Relaxed structures: Fm-3m K2SnCl6(110) on Fm-3m PbS(110)

1 cell of K2SnCl6(110) on 3 of PbS(110), with [1-10] along [1-1-2]; the film is strained by +4.2% and +4.2% in the plane and −1.8% along its normal. The learned potential PET-MAD placed the film on the substrate, for up to three pairs of terminations. DFT then relaxed up to 6 Å on each side of the interface, with the rest of the substrate held and the rest of the film rigid, and the same atoms of each slab alone.

The interface (36 Cl, 12 K, 33 Pb, 33 S and 6 Sn atoms), relaxed in r2SCAN+rVV10:
120
Lattice="4.2033 5.9444 0 -8.4066 5.9444 0 0 0 57.6" pbc="T T F"
Pb 0.002 0.223 6.904
Pb -4.202 6.167 6.904
Pb 0.002 6.167 6.904
S -0.003 2.885 6.979
S -4.206 8.829 6.979
S -0.003 8.829 6.979
Pb -2.104 3.016 8.821
Pb 2.099 3.016 8.821
S -6.305 5.978 8.753
S -2.101 5.978 8.753
S 2.102 5.978 8.753
Pb -2.104 8.96 8.821
Pb -0.002 0.081 11.124
Pb -4.205 6.025 11.124
Pb -0.002 6.025 11.124
S 0.002 2.871 11.152
S -4.201 8.815 11.152
S 0.002 8.815 11.152
Pb -2.102 2.972 13.147
Pb 2.102 2.972 13.147
S -6.305 5.944 13.147
S -2.102 5.944 13.147
S 2.102 5.944 13.147
Pb -2.102 8.917 13.147
Pb 0 0 15.248
S -4.203 2.972 15.248
S 0 2.972 15.248
Pb -4.203 5.944 15.248
Pb 0 5.944 15.248
S -4.203 8.917 15.248
Pb -2.102 2.972 17.35
Pb 2.102 2.972 17.35
S -6.305 5.944 17.35
S -2.102 5.944 17.35
S 2.102 5.944 17.35
Pb -2.102 8.917 17.35
Pb 0 0 19.452
S -4.203 2.972 19.452
S 0 2.972 19.452
Pb -4.203 5.944 19.452
Pb 0 5.944 19.452
S -4.203 8.917 19.452
Pb -2.102 2.972 21.553
Pb 2.102 2.972 21.553
S -6.305 5.944 21.553
S -2.102 5.944 21.553
S 2.102 5.944 21.553
Pb -2.102 8.917 21.553
S -0.003 8.813 23.512
Pb -0.002 0.096 23.568
S -0.001 2.862 23.561
Pb -4.194 6.047 23.58
Pb -0.006 6.04 23.584
S -4.196 8.812 23.552
Pb 2.105 3.07 25.846
Pb -2.15 3.079 25.876
S -2.084 6.021 25.926
S 2.035 6.017 25.87
Pb -2.049 9.02 25.894
S -6.273 6.025 25.963
S -0.036 2.954 27.636
Pb -0.043 0.269 27.715
S -4.144 8.903 27.682
Pb 0 6.14 27.768
Pb -4.183 6.248 27.804
S -0.001 8.847 27.815
Cl -6.588 6.976 30.144
Cl 2.819 4.56 30.524
Cl -0.393 3.576 31.42
Sn 1.844 2.772 31.882
K -2.401 10.267 31.908
K 2.003 7.086 32.307
Cl -4.311 7.855 32.418
Cl -7.531 7.019 33.418
Cl -3.514 4.213 33.56
Cl -1.077 7.2 33.575
Cl 2.05 4.274 33.816
Cl -2.356 10.082 35.24
Sn -0.304 8.751 35.31
K -0.609 4.392 35.484
K -4.678 7.337 35.475
Cl 1.776 7.445 35.486
Cl -3.545 4.28 37.031
Cl -1.37 7.371 37.031
Cl 0.733 1.429 37.057
Cl 2.763 4.275 37.057
Sn 1.745 2.854 38.761
Cl -0.254 4.295 38.758
K 1.763 7.3 38.76
Cl -4.659 7.364 38.762
K -2.475 10.299 38.76
Cl 0.732 1.426 40.461
Cl -3.542 4.275 40.488
Cl 2.76 4.28 40.461
Cl -1.369 7.373 40.487
K -0.373 4.355 42.19
K -4.542 7.3 42.19
Cl 1.646 7.363 42.192
Sn -0.356 8.798 42.191
Cl -2.356 10.239 42.188
Cl 0.733 1.429 43.918
Cl -3.545 4.28 43.891
Cl 2.763 4.275 43.918
Cl -1.37 7.371 43.891
Sn 1.748 2.852 45.629
Cl -0.239 4.302 45.581
Cl -4.67 7.348 45.581
K 1.742 7.309 45.607
K -2.461 10.291 45.601
Cl -3.525 4.229 47.285
Cl -1.379 7.42 47.278
Cl 0.732 1.471 47.373
Cl 2.765 4.235 47.373
K -0.67 4.593 48.78
K -4.246 7.062 48.773
Cl -2.307 10.263 48.948
Cl 1.597 7.325 48.958
Sn -0.355 8.796 49.078
Cl -3.477 4.303 50.682
Cl -1.445 7.341 50.673

The strained slab of Fm-3m K2SnCl6(110) alone (36 Cl, 12 K and 6 Sn atoms), relaxed in r2SCAN+rVV10:
54
Lattice="4.2033 5.9444 0 -8.4066 5.9444 0 0 0 33.6" pbc="T T F"
Cl 0.787 1.295 6.611
Cl 2.638 4.398 6.591
Sn 1.731 2.847 8.207
Cl -4.567 7.55 8.32
Cl -0.374 4.088 8.362
K 2.117 7.147 8.506
K -2.841 10.443 8.501
Cl -3.645 4.309 9.909
Cl -1.3 7.365 9.902
Cl 0.863 1.373 10.006
Cl 2.636 4.322 9.992
Sn -0.364 8.802 11.647
K -0.37 4.332 11.689
K -4.554 7.31 11.669
Cl 1.683 7.434 11.688
Cl -2.41 10.17 11.701
Cl 0.728 1.43 13.384
Cl -3.55 4.281 13.357
Cl 2.758 4.276 13.384
Cl -1.375 7.372 13.357
Sn 1.74 2.854 15.087
Cl -0.259 4.295 15.084
K 1.758 7.301 15.086
Cl -4.664 7.364 15.089
K -2.48 10.3 15.087
Cl 0.727 1.427 16.788
Cl -3.547 4.276 16.814
Cl 2.755 4.281 16.788
Cl -1.374 7.374 16.814
K -0.378 4.356 18.517
K -4.547 7.301 18.517
Cl 1.641 7.364 18.519
Sn -0.362 8.799 18.517
Cl -2.361 10.24 18.515
Cl 0.728 1.43 20.244
Cl -3.55 4.281 20.218
Cl 2.758 4.276 20.245
Cl -1.375 7.372 20.218
Cl -0.244 4.303 21.908
Cl -4.675 7.349 21.908
K 1.737 7.31 21.933
K -2.466 10.291 21.928
Sn 1.743 2.853 21.956
Cl -3.53 4.23 23.612
Cl -1.384 7.421 23.605
Cl 0.727 1.472 23.7
Cl 2.76 4.235 23.699
K -0.675 4.593 25.107
K -4.252 7.063 25.1
Cl 1.592 7.326 25.284
Cl -2.312 10.264 25.274
Sn -0.36 8.796 25.405
Cl -3.482 4.304 27.009
Cl -1.45 7.341 27
